Relaxed crystal structures

Sr2YCu3O7 (Pmmm), relaxed in r2SCAN+rVV10:
{"group": "Pmmm", "cell": {"a": 3.69, "b": 3.83, "c": 11.297}, "sites": [["Sr", "2q", 0, 0, 0.3196], ["Y", "1a", 0, 0, 0], ["Cu", "1h", 0.5, 0.5, 0.5], ["Cu", "2t", 0.5, 0.5, 0.1505], ["O", "1d", 0.5, 0, 0.5], ["O", "2r", 0, 0.5, 0.1247], ["O", "2s", 0.5, 0, 0.1297], ["O", "2t", 0.5, 0.5, 0.3374]]}

IrCuAl2 (P4/mmm), relaxed in r2SCAN+rVV10:
{"group": "P4/mmm", "cell": {"a": 2.956, "c": 5.993}, "sites": [["Ir", "1a", 0, 0, 0], ["Cu", "1b", 0, 0, 0.5], ["Al", "2h", 0.5, 0.5, 0.2543]]}

SrCu2O4 (I41/a), relaxed in PBEsol:
{"group": "I4_1/a", "origin": 2, "cell": {"a": 5.931, "c": 9.442}, "sites": [["Sr", "4a", 0, 0.25, 0.125], ["Cu", "8d", 0, 0, 0.5], ["O", "16f", 0.1437, 0.0117, 0.3279]]}
